Relaxed structures from a DFT study of WOCl4 adsorbed on Si0.5Ge0.5(100)-(2×1), with one H on each dimer atom

They can include metastable forms and reference structures, such as a clean host or a free molecule. Learned potentials proposed many of the starting structures, and made any amorphous part.

A slab (Cl4Ge28H24OSi28W), relaxed in r2SCAN+rVV10 with the first 32 atoms held:
86
Lattice="11.0667 0 0 0 11.0667 0 0 0 32" pbc="T T F"
H 3.598 0.842 5.015
H 9.121 0.841 5.006
H 4.704 1.916 5.021
H 10.257 1.954 5.036
H 0.807 3.582 5.037
H 6.372 3.599 5.017
H 1.93 4.685 5.029
H 7.483 4.721 5.046
H 9.133 6.326 5.044
H 3.584 6.371 5
H 4.724 7.489 5.036
H 10.237 7.505 5.044
H 0.831 9.102 5.049
H 6.342 9.119 5.042
H 1.928 10.234 5.017
H 7.467 10.225 5.018
Ge 2.767 0 5.959
Ge 8.3 0 5.959
Si 0 2.767 5.959
Ge 5.533 2.767 5.959
Ge 2.767 5.533 5.959
Si 8.3 5.533 5.959
Si 0 8.3 5.959
Si 5.533 8.3 5.959
Si 1.383 1.383 7.343
Ge 6.917 1.383 7.343
Si 4.15 4.15 7.343
Ge 9.683 4.15 7.343
Si 1.383 6.917 7.343
Si 6.917 6.917 7.343
Ge 4.15 9.683 7.343
Ge 9.683 9.683 7.343
Si 2.724 2.807 8.677
Si 0.05 5.514 8.704
Ge 5.533 5.533 8.721
Ge 2.754 8.276 8.737
Si 8.259 8.303 8.691
Si 5.55 11.047 8.716
Ge 11.064 0.046 8.76
Ge 8.331 2.741 8.784
Ge 4.12 1.385 9.988
Ge 9.667 6.9 9.992
Si 1.393 9.694 10.049
Si 1.367 4.13 10.138
Si 6.937 4.165 10.058
Si 9.711 1.401 10.226
Ge 4.16 6.92 10.219
Ge 6.907 9.668 10.173
Si 2.769 11.044 11.345
Ge 5.543 2.778 11.366
Si 8.284 5.54 11.361
Ge 11.056 8.324 11.368
Si 0.024 2.772 11.577
Ge 2.721 5.503 11.62
Si 5.535 8.301 11.639
Ge 8.343 11.063 11.638
Si 1.433 1.27 12.791
Si 6.99 6.838 12.839
Si 4.078 9.766 12.836
Ge 6.838 1.445 12.94
Ge 4.242 4.109 12.941
Ge 9.631 4.24 12.869
Ge 1.282 6.991 12.945
Si 9.784 9.614 12.913
Ge 3.283 2.154 14.022
Si 5.01 0.438 14.104
Si 6.076 5.088 14.133
Si 10.512 6.063 14.148
Ge 8.789 7.794 14.116
Ge 2.266 8.88 14.14
Si 0.51 10.593 14.084
Ge 7.778 3.327 14.183
H 5.311 0.066 15.516
H 2.783 2.449 15.464
H 5.732 5.532 15.513
H 8.358 8.166 15.542
H 0.166 11.023 15.471
H 8.184 2.979 15.623
H 10.817 5.688 15.556
H 2.672 8.548 15.583
Cl 2.656 5.252 16.211
Cl 0.376 3.076 16.726
Cl 4.85 3.2 17.3
W 2.553 3.302 17.445
Cl 2.562 1.041 17.852
O 2.338 3.916 18.991

A slab (Cl4Ge28H24OSi28W), relaxed in r2SCAN+rVV10 with the first 32 atoms held:
86
Lattice="11.0667 0 0 0 11.0667 0 0 0 32" pbc="T T F"
H 3.598 0.842 5.015
H 9.121 0.841 5.006
H 4.704 1.916 5.021
H 10.257 1.954 5.036
H 0.807 3.582 5.037
H 6.372 3.599 5.017
H 1.93 4.685 5.029
H 7.483 4.721 5.046
H 9.133 6.326 5.044
H 3.584 6.371 5
H 4.724 7.489 5.036
H 10.237 7.505 5.044
H 0.831 9.102 5.049
H 6.342 9.119 5.042
H 1.928 10.234 5.017
H 7.467 10.225 5.018
Ge 2.767 0 5.959
Ge 8.3 0 5.959
Si 0 2.767 5.959
Ge 5.533 2.767 5.959
Ge 2.767 5.533 5.959
Si 8.3 5.533 5.959
Si 0 8.3 5.959
Si 5.533 8.3 5.959
Si 1.383 1.383 7.343
Ge 6.917 1.383 7.343
Si 4.15 4.15 7.343
Ge 9.683 4.15 7.343
Si 1.383 6.917 7.343
Si 6.917 6.917 7.343
Ge 4.15 9.683 7.343
Ge 9.683 9.683 7.343
Si 2.725 2.808 8.678
Si 0.052 5.513 8.708
Ge 5.532 5.534 8.724
Ge 2.753 8.276 8.747
Si 8.259 8.303 8.691
Si 5.55 11.047 8.72
Ge 11.064 0.044 8.763
Ge 8.331 2.741 8.792
Ge 4.12 1.387 9.987
Ge 9.668 6.902 9.988
Si 1.372 4.131 10.14
Si 6.93 4.162 10.061
Si 1.394 9.699 10.057
Si 9.715 1.397 10.23
Ge 4.159 6.915 10.227
Ge 6.907 9.666 10.17
Ge 5.53 2.78 11.377
Si 8.28 5.544 11.354
Ge 11.057 8.32 11.374
Si 2.769 11.056 11.353
Si 0.038 2.765 11.584
Ge 2.729 5.49 11.642
Si 5.537 8.304 11.646
Ge 8.341 11.058 11.646
Si 1.461 1.286 12.818
Ge 9.632 4.24 12.845
Si 6.991 6.836 12.841
Si 4.08 9.776 12.832
Ge 6.828 1.439 12.936
Si 9.782 9.607 12.918
Ge 4.227 4.075 12.974
Ge 1.286 6.987 12.951
Si 4.993 0.452 14.118
Si 6.077 5.079 14.124
Si 10.511 6.048 14.146
Ge 8.793 7.783 14.128
Ge 2.267 8.889 14.135
Si 0.51 10.598 14.078
Ge 3.255 2.167 14.156
Ge 7.783 3.325 14.167
H 5.35 0.025 15.501
O 2.755 5.539 15.538
H 5.77 5.517 15.512
H 10.815 5.622 15.538
H 0.163 11.021 15.466
H 2.801 2.472 15.586
H 8.205 2.978 15.602
H 8.355 8.156 15.551
H 2.691 8.583 15.575
W 2.772 5.536 17.22
Cl 1.208 3.952 17.786
Cl 4.364 3.964 17.753
Cl 1.191 7.103 17.797
Cl 4.345 7.119 17.762
